Relaxed structures: amorphous Hf39Al30Mg18Ti13 oxide

A learned potential made each cell by melting and quenching, and DFT then relaxed it at 0 K.

A cell of the glass, with its volume free (Al12Hf15Mg7O65Ti5), relaxed in r2SCAN+rVV10:
104
Lattice="10.5309 0 0 0 10.5309 0 0 0 10.5309" pbc="T T T"
O 10.236 1.476 0.043
O 5.017 7.033 0.038
O 5.597 9.841 0.283
O 2.25 10.518 0.359
Mg 6.917 6.552 0.529
O 2.048 3.031 0.628
Hf 10.107 7.879 0.575
O 9.482 3.706 0.743
O 6.714 2.619 0.872
O 3.089 5.843 0.988
O 8.981 6.182 0.982
Al 3.94 10.303 1.012
Al 7.256 9.634 1.094
Hf 8.513 1.875 1.233
Mg 1.121 1.276 1.497
O 4.447 3.613 1.495
O 9.038 9.304 1.489
O 6.723 8.04 1.957
O 3.573 8.718 1.966
Al 6.173 3.696 2.227
Hf 2.606 4.347 2.222
Hf 4.637 7.018 2.157
O 6.316 5.519 2.274
O 0.457 7.885 2.355
O 7.462 0.365 2.454
Hf 9.483 4.857 2.513
O 4.164 0.659 2.577
O 9.848 1.553 2.811
O 0.844 4.93 2.94
O 8.113 3.378 2.953
O 1.532 10.482 3.001
O 1.94 2.496 3.319
O 3.01 6.634 3.335
Hf 1.992 8.498 3.426
Hf 9.493 10.111 3.355
Mg 5.893 0.905 3.464
Al 2.83 0.977 3.687
Ti 7.225 7.213 3.708
O 5.783 2.844 3.771
O 8.87 6.14 3.885
O 3.599 4.384 4.013
O 5.451 7.327 4.111
O 8.339 8.616 4.085
Al 8.807 2.421 4.332
O 10.079 3.588 4.838
Al 2.543 5.678 4.792
O 0.18 9.269 4.774
Al 1.194 2.957 4.881
Al 4.534 3.191 4.917
O 8.774 0.765 5.026
O 1.4 7.111 5.074
O 3.068 9.281 5.122
O 3.671 1.596 5.196
Hf 9.827 7.472 5.248
O 6.056 0.424 5.379
O 7.432 6.954 5.774
O 1.012 1.51 5.855
O 7.95 3.023 5.921
O 1.955 4.254 5.888
Mg 5.416 6.925 6.046
O 3.529 6.252 6.148
Al 2.761 7.9 6.326
Hf 4.412 10.353 6.371
Mg 10.138 10.443 6.401
O 4.802 3.965 6.537
Ti 9.357 4.128 6.661
Hf 7.307 1.206 6.78
O 10.242 5.912 6.761
O 9.261 8.518 6.853
O 4.453 8.444 7.014
Al 1.848 1.478 7.378
Ti 3.16 4.52 7.459
O 1.528 8.144 7.565
O 3.025 0.242 7.749
O 8.091 5.104 7.693
O 8.753 0.441 7.769
Hf 8.032 7.234 7.762
O 5.976 6.619 7.945
O 5.885 10.398 7.967
O 2.281 2.981 8.2
O 9.761 3.303 8.177
Hf 6.176 4.418 8.231
O 0.636 0.631 8.319
O 6.644 2.469 8.259
Ti 0.785 6.516 8.445
O 2.725 5.964 8.542
Hf 5.43 8.54 9.007
O 4.384 4.193 9.082
O 9.548 6.826 9.152
Hf 1.751 9.585 9.192
Al 9.532 0.353 9.355
O 0.608 4.958 9.4
O 3.501 8.573 9.5
Mg 0.743 2.948 9.606
O 7.374 8.113 9.553
Mg 6.181 1.127 9.748
Hf 9.072 4.855 9.697
O 10.293 9.337 9.715
O 7.074 4.934 9.956
Al 3.188 6.871 10.097
O 1.386 7.484 10.109
O 4.304 1.386 10.289
O 7.945 0.409 10.351
Ti 3.787 3.024 10.433

A cell of the glass, with its volume free (Al12Hf15Mg7O65Ti5), relaxed in r2SCAN+rVV10:
104
Lattice="10.4684 0 0 0 10.4684 0 0 0 10.4684" pbc="T T T"
O 5.909 1.515 0.163
O 8.93 5.774 0.328
O 3.398 4.38 0.448
O 3.235 6.974 0.444
Al 4.64 3.027 0.552
Mg 10.018 4.146 0.551
O 8.489 0.701 0.839
Al 7.39 2.348 0.876
Ti 4.709 0.253 1.115
O 0.673 2.436 1.079
O 5.969 8.901 1.062
O 3.404 1.709 1.185
Ti 2.166 5.318 1.484
O 3.273 9.415 1.461
O 5.255 6.064 1.577
O 8.715 3.163 1.755
O 6.003 3.266 1.826
Al 9.612 1.55 2.108
O 0.542 4.678 2.188
Mg 7.359 9.875 2.221
Hf 4.598 7.891 2.348
O 0.486 0.386 2.452
Al 5.976 4.837 2.587
O 5.515 0.219 2.682
O 2.954 4.065 2.804
O 8.693 8.652 2.939
Hf 1.586 2.614 3.044
O 7.553 5.477 3.046
O 2.469 6.499 2.952
Mg 2.203 9.934 3.167
O 8.493 0.672 3.296
Hf 9.238 4.385 3.53
Al 9.914 9.835 3.575
O 10.114 2.488 3.711
O 9.835 6.358 3.732
O 6.132 8.074 3.672
O 0.791 8.704 3.714
Al 0.958 7.036 3.756
O 5.014 4.834 4.038
O 3.618 8.66 3.989
O 2.514 1.215 4.133
Hf 7.92 7.243 4.071
O 7.641 3.169 4.425
O 1.302 3.998 4.628
Hf 3.039 5.147 4.707
Mg 5.638 10.321 4.694
O 5.22 1.756 4.955
Hf 8.633 1.485 5.186
Hf 5.882 3.586 5.349
O 10.017 10.412 5.272
O 1.65 6.859 5.405
Al 3.565 1.545 5.498
O 9.415 4.703 5.629
O 7.3 0.15 5.676
O 3.593 3.471 5.716
O 8.649 7.87 5.837
O 6.831 5.466 5.946
O 4.225 6.41 6.034
Hf 3.273 8.237 5.974
Al 0.402 3.861 6.141
O 4.099 10.136 6.061
O 1.615 9.277 6.436
Hf 0.058 8.072 6.513
O 10.227 2.242 6.605
Mg 0.758 0.526 6.843
Al 8.228 4.756 6.949
O 1.683 4.791 6.984
Mg 7.814 9.332 6.967
O 2.679 1.514 7.084
O 7.789 2.834 7.152
O 5.399 3.728 7.348
Ti 5.752 6.289 7.485
O 6.216 8.104 7.469
O 5.417 0.864 7.803
Hf 3.347 3.766 7.783
O 9.808 9.468 7.776
Ti 3.827 0.115 7.958
O 9.754 4.301 8.132
O 3.369 8.492 8.104
O 7.439 5.657 8.213
O 0.087 6.81 8.157
Al 9.288 2.589 8.271
Al 0.831 5.133 8.544
O 3.988 5.546 8.484
Hf 6.238 2.464 8.656
O 7.573 10.291 8.82
O 1.62 3.549 9.026
O 10.335 1.379 9.111
O 2.191 0.105 9.277
O 3.918 2.411 9.271
Hf 6.341 8.752 9.499
O 5.784 6.816 9.605
O 8.049 2.818 9.678
O 4.558 9.811 9.738
Hf 9.385 10.107 9.691
O 5.722 4.138 9.98
Ti 9.883 7.076 9.967
O 8.396 8.214 9.973
Hf 2.626 8.688 9.99
Hf 1.927 1.916 10.054
Mg 7.194 5.446 10.079
Al 4.474 5.729 10.242
O 0.931 5.677 10.275
O 0.518 8.621 10.336

A cell of the glass, with its volume free (Al10Hf15Mg7O62Ti5), relaxed in r2SCAN+rVV10:
99
Lattice="10.4419 0 0 0 10.4419 0 0 0 10.4419" pbc="T T T"
O 3.719 0.677 0.176
O 9.952 4.534 0.191
O 3.135 6.412 0.331
O 4.607 3.543 0.537
Hf 8.089 5.259 0.525
O 6.212 6.241 0.512
O 5.184 8.834 0.46
Hf 1.289 5.187 1.043
O 6.346 0.895 1.206
Mg 9.611 7.927 1.176
O 7.542 8.767 1.392
O 2.007 2.395 1.511
O 7.691 3.531 1.498
Hf 4.57 5.718 1.628
O 2.457 9.247 1.589
O 9.682 1.083 1.716
Hf 5.866 2.796 1.905
O 0.659 6.832 1.899
Ti 5.985 9.657 1.941
O 8.507 6.408 2.233
Mg 2.977 0.616 2.295
O 2.864 4.827 2.353
Mg 9.336 3.024 2.467
O 0.43 4.275 2.781
Mg 2.167 7.765 2.803
Al 2.402 3.294 3.042
O 5.682 4.613 2.962
O 4.096 7.124 2.983
O 9.577 8.745 2.987
O 4.037 2.344 3.058
Al 8.002 7.9 3.193
O 4.873 10.422 3.421
Hf 10.023 0.15 3.511
O 6.516 8.7 3.574
Hf 10.069 6.021 3.722
O 1.512 0.576 3.77
O 6.632 2.241 3.831
O 9.395 2.009 4.175
O 8.599 4.389 4.27
Al 4.951 1.64 4.441
O 1.241 7.12 4.397
Al 4.397 6.833 4.689
O 8.507 7.055 4.728
O 2.118 3.128 4.823
Hf 6.663 4.364 4.816
Al 5.669 9.429 4.944
Al 7.735 1.358 4.985
O 5.99 6.269 5.072
O 8.665 10.308 5.095
Al 1.938 1.295 5.342
O 4.199 8.464 5.427
O 3.263 5.759 5.497
O 3.683 1.178 5.621
O 5.062 3.278 5.642
O 0.16 5.209 5.553
O 6.078 0.642 5.653
Hf 9.883 3.36 5.74
Al 1.542 6.245 5.934
O 6.759 8.658 6.182
O 7.987 2.545 6.253
Ti 7.515 7.066 6.356
O 1.746 10.245 6.375
Hf 3.307 3.915 6.492
O 0.736 1.972 6.553
O 7.119 4.928 6.793
O 1.476 7.575 7.106
Hf 3.028 8.89 7.059
Mg 8.27 9.685 7.061
Ti 4.789 1.285 7.235
O 8.991 7.746 7.32
O 1.836 5.026 7.419
O 9.523 3.789 7.723
Al 0.985 0.62 7.783
O 3.419 2.409 7.975
O 4.391 10.177 8.001
Ti 7.869 3.1 8.133
O 4.333 5.039 8.063
O 9.882 10.265 8.083
O 6.159 2.027 8.176
Al 6.06 5.324 8.181
O 6.44 7.008 8.182
Hf 0.007 8.16 8.65
O 3.649 7.707 8.685
Mg 0.402 4.606 8.804
O 1.837 9.543 8.78
Ti 2.831 6.066 8.903
O 7.354 9.694 8.954
O 7.139 4.409 9.275
O 1.07 1.581 9.367
O 8.392 1.881 9.442
O 0.957 6.524 9.444
Mg 6.65 0.869 9.682
O 2.125 4.293 9.798
Hf 6.883 8.02 9.859
O 8.722 7.083 9.982
Hf 9.886 0.728 10.175
Hf 2.95 2.487 10.155
Hf 3.257 9.215 10.257
O 10.24 9.239 10.407

A cell of the glass, with its volume free (Al12Hf15Mg7O65Ti5), relaxed in r2SCAN+rVV10:
104
Lattice="10.6128 0 0 0 10.6128 0 0 0 10.6128" pbc="T T T"
Ti 10.15 9.497 0.046
O 8.42 9.379 0.104
O 7.174 7.169 0.33
Mg 6.45 1.778 0.436
Hf 7.242 5.182 0.655
O 4.547 1.966 0.801
O 3.036 3.972 0.778
O 2.395 6.894 0.781
Hf 6.533 9.127 0.83
O 9.828 0.65 0.892
O 4.331 9.963 0.947
O 2.119 1.151 1.033
Hf 2.67 8.748 1.422
Ti 0.443 1.819 1.544
O 6.598 3.406 1.536
Hf 1.64 5.125 1.669
O 0.629 9.141 1.716
O 6.877 0.359 1.78
O 5.408 5.623 1.764
Al 3.678 0.944 1.943
Hf 4.587 3.652 2.124
O 8.504 5.283 2.158
O 0.735 3.452 2.54
O 6.211 8.444 2.746
O 9.025 2.315 2.833
O 3.761 7.885 2.897
O 0.619 6.156 3.118
O 3.253 10.29 3.119
O 3.036 5.166 3.185
O 0.69 0.906 3.342
O 3.765 2.196 3.255
Al 0.005 9.826 3.258
Mg 7.57 3.831 3.352
Al 9.526 5.863 3.416
Hf 7.794 0.882 3.505
Hf 4.808 6.235 3.593
O 8.867 9.721 3.562
Al 4.661 9.26 3.7
O 5.448 4.311 4.017
O 8.768 7.24 4.122
Ti 7.486 8.418 4.222
Hf 10.439 2.866 4.305
O 6.781 2.291 4.35
O 6.047 10.17 4.532
O 9.192 4.501 4.553
Al 1.78 5.901 4.596
O 1.052 9.341 4.577
Hf 2.254 0.44 4.873
O 6.251 6.888 4.872
O 9.242 1.318 5.271
O 1.031 4.409 5.278
O 3.369 6.535 5.282
O 3.89 9.197 5.37
Hf 5.267 2.812 5.56
O 0.662 6.914 5.61
O 3.914 1.179 5.705
O 1.078 1.953 5.709
Al 0.757 8.553 6.147
O 7.424 8.6 6.116
Al 5.066 10.463 6.139
Mg 10.106 5.479 6.224
O 3.803 3.965 6.389
Al 7.065 6.83 6.49
Mg 2.015 3.42 6.618
O 9.926 9.283 6.805
O 1.504 10.507 6.808
Hf 10.21 0.865 6.927
O 6.044 1.15 6.884
Hf 3.773 7.653 6.864
O 6.28 3.873 6.969
O 8.349 5.78 7.076
O 5.575 6.8 7.485
Al 8.346 9.172 7.489
O 1.905 8.268 7.593
O 4.665 9.455 7.668
O 8.37 0.242 8
O 9.87 2.661 7.987
Hf 4.716 4.661 8.046
O 0.289 5.666 8.102
Mg 7.763 4.066 8.249
Al 6.874 1.103 8.385
O 3.284 6.193 8.362
O 7.755 7.88 8.489
Al 1.773 9.981 8.524
O 1.824 3.424 8.554
Mg 9.217 6.583 8.883
O 3.052 0.579 9.034
O 4.497 3.062 9.097
O 0.192 10.605 9.145
Ti 0.106 4.1 9.155
Al 6.328 7.113 9.254
O 7.527 2.336 9.444
O 6.25 5.304 9.385
Hf 1.667 6.882 9.413
Ti 4.416 9.936 9.477
O 6.045 0.171 9.7
Mg 9.417 1.572 9.718
O 10.508 7.898 9.717
O 8.863 4.798 9.766
O 2.457 8.933 9.912
Hf 2.876 2.441 10.009
O 5.203 8.274 9.968
O 0.32 2.741 10.534
O 0.811 5.3 10.453

A cell of the glass, with its volume free (Al12Hf15Mg7O65Ti5), relaxed in r2SCAN+rVV10:
104
Lattice="10.601 0 0 0 10.601 0 0 0 10.601" pbc="T T T"
O 5.874 1.451 0.039
O 5.34 4.096 0.041
Al 3.664 7.154 0.066
Al 1.047 8.33 0.102
Mg 1.191 5.207 0.179
O 7.764 5.346 0.228
Ti 3.632 3.881 0.774
O 1.609 9.745 0.902
O 3.248 5.699 0.969
O 1.012 6.918 1.121
Al 6.669 4.341 1.181
O 4.061 8.38 1.175
O 1.817 3.554 1.311
O 6.093 10.059 1.336
Hf 0.043 2.586 1.423
O 10.134 4.572 1.486
O 7.289 2.725 1.558
O 3.297 0.756 1.67
Ti 7.449 8.79 1.722
Hf 5.212 1.2 2.017
O 9.029 7.71 1.956
O 4.317 3.15 2.289
O 6.261 7.604 2.416
Hf 9.047 5.799 2.576
O 9.319 1.897 2.846
Al 1.606 6.676 2.767
O 7.123 4.88 2.875
Ti 4.479 8.294 2.892
O 1.128 1.572 3.03
O 0.091 9.691 3.045
Hf 2.102 10.171 2.965
O 2.503 8.139 3.225
O 8.04 9.73 3.201
Mg 2.538 3.068 3.317
O 4.607 10.023 3.5
O 2.218 5.204 3.607
O 6.187 1.689 3.711
O 0.075 6.709 3.75
Al 9.425 8.499 3.651
Hf 7.88 2.893 3.796
Mg 6.41 6.42 4
O 9.377 4.447 4.241
O 4.51 6.868 4.153
Hf 10.28 0.675 4.316
O 8.248 7.179 4.32
Mg 6.626 10.313 4.427
O 3.113 1.977 4.857
O 1.677 10.313 5.001
O 8.562 1.473 5.181
Al 10.48 5.538 5.182
Hf 3.278 5.753 5.226
O 9.602 9.387 5.271
Mg 4.994 2.191 5.362
O 4.48 4.256 5.379
O 6.458 8.835 5.82
O 6.89 3.219 5.909
O 6.476 6.056 5.931
O 6.197 0.695 6.032
O 1.377 5.13 6.156
O 0.275 1.104 6.326
Al 5.905 4.548 6.401
O 9.67 6.395 6.426
Hf 7.899 7.375 6.37
Hf 2.438 1.042 6.462
O 3.627 9.606 6.993
Hf 10.541 9.695 6.972
Hf 7.762 1.694 7.079
O 3.552 6.703 7.112
Ti 5.515 9.85 7.083
O 1.095 8.111 7.248
O 4.164 1.783 7.319
O 9.3 3.095 7.624
O 1.546 2.8 7.715
Al 1.38 4.53 7.847
Al 2.76 8.22 7.758
O 8.877 8.595 7.755
O 5.174 4.347 7.967
O 9.208 0.376 8.103
O 7.893 6.081 8.233
Mg 10.211 7.06 8.213
O 1.472 0.162 8.37
O 6.351 0.659 8.357
Al 4.105 5.639 8.449
O 6.131 8.81 8.459
Hf 0.042 1.808 8.578
Hf 5.095 2.454 8.955
O 7.203 2.89 8.968
O 0.038 5.165 8.973
Hf 8.65 4.446 9.087
O 2.6 4.987 9.052
Al 8.779 9.455 9.406
O 4.91 6.661 9.582
Mg 6.808 6.878 9.639
O 2.448 7.913 9.556
O 10.269 8.552 9.722
O 4.276 10.271 9.683
Ti 6.07 10.096 9.963
O 3.426 2.394 10.089
Hf 2.567 0.482 10.317
O 9.326 2.745 10.301
O 8.141 0.217 10.392
O 7.516 8.508 10.409
O 0.807 1.54 10.464
Al 7.693 1.907 10.564

A cell of the glass, with its volume free (Al12Hf15Mg7O65Ti5), relaxed in r2SCAN+rVV10:
104
Lattice="10.3938 0 0 0 10.3938 0 0 0 10.3938" pbc="T T T"
O 4.467 3.991 0.017
O 10.134 9.218 0.029
Hf 8.024 9.648 0.054
Hf 9.111 2.652 0.298
O 9.079 4.816 0.271
Al 5.589 2.564 0.396
O 6.139 8.505 0.386
Hf 2.586 3.133 0.598
O 8.594 7.439 0.611
O 6.529 0.716 0.791
Al 0.034 7.574 0.797
Ti 0.909 0.105 1.005
O 1.421 4.693 1.141
Hf 4.697 10.08 1.099
O 9.062 0.748 1.191
Mg 4.9 6.9 1.224
O 4.156 1.766 1.273
O 0.968 1.918 1.33
O 2.631 10.144 1.422
O 6.72 6.096 1.482
O 1.373 7.187 1.984
O 5.982 3.36 2.054
O 7.82 9.289 2.246
Al 7.66 7.483 2.254
O 4.294 8.435 2.266
O 8.831 2.818 2.411
O 0.428 9.54 2.539
Hf 7.607 0.988 2.642
O 4.248 5.652 2.582
Al 5.995 5.011 2.748
O 2.831 3.385 2.756
Mg 2.298 8.752 2.772
Hf 2.193 5.522 2.867
O 5.397 0.276 3.033
Mg 1.008 2.658 3.138
Hf 4.612 2.379 3.267
O 9.057 7.238 3.388
Al 9.041 4.05 3.652
O 0.389 4.466 3.655
O 7.558 5.021 3.728
O 6.584 7.426 3.815
Hf 5.125 8.822 4.119
Hf 9.62 9.082 4.102
O 6.642 2.055 4.18
O 8.634 0.391 4.281
O 3.076 9.385 4.508
O 0.786 1.531 4.602
O 4.959 4.038 4.724
O 1.874 6.498 4.693
Al 8.014 6.611 4.824
O 3.742 1.67 4.871
O 4.301 7.326 5.203
O 8.831 3.424 5.311
Mg 6.82 3.709 5.321
O 0.751 9.269 5.355
Hf 2.193 0.608 5.603
Al 6.568 1.013 5.573
Mg 0.853 5.005 5.552
Mg 9.521 1.609 5.71
O 6.028 9.771 5.658
O 8.389 8.253 5.813
O 9.541 6.123 5.851
Hf 2.398 7.955 6.005
O 7.066 5.577 6.109
Al 4.104 3.113 6.165
O 2.4 3.855 6.158
Hf 5.202 6.217 6.539
O 5.79 2.206 6.625
O 7.915 0.664 6.717
Al 7.32 9.228 7.012
Ti 8.756 4.691 7.094
O 0.564 1.197 7.187
O 3.178 1.79 7.175
Al 9.443 7.367 7.246
O 2.869 9.701 7.152
O 0.134 4.294 7.275
O 6.111 7.849 7.347
O 4.641 4.49 7.48
O 0.755 7.991 7.517
O 3.463 6.925 7.589
O 7.895 3.321 7.74
Hf 1.571 3.022 7.854
O 8.762 8.782 8.203
Hf 0.03 9.978 8.325
Hf 6.912 1.636 8.373
O 8.659 6.114 8.369
Ti 3.381 0.544 8.619
O 6.626 9.851 8.67
O 2.342 4.546 9.138
Ti 4.088 5.254 9.138
Mg 2.218 7.753 9.061
Ti 5.437 8.114 9.082
O 8.894 0.9 9.193
O 5.024 1.554 9.212
O 6.073 6.205 9.321
O 1.69 9.978 9.424
O 2.425 1.876 9.458
O 4.124 9.413 9.535
O 0.289 3.241 9.581
O 0.693 6.701 9.839
O 3.795 6.901 10.038
O 7.195 2.871 10.067
Al 0.439 4.992 10.053
Al 7.795 5.979 10.106
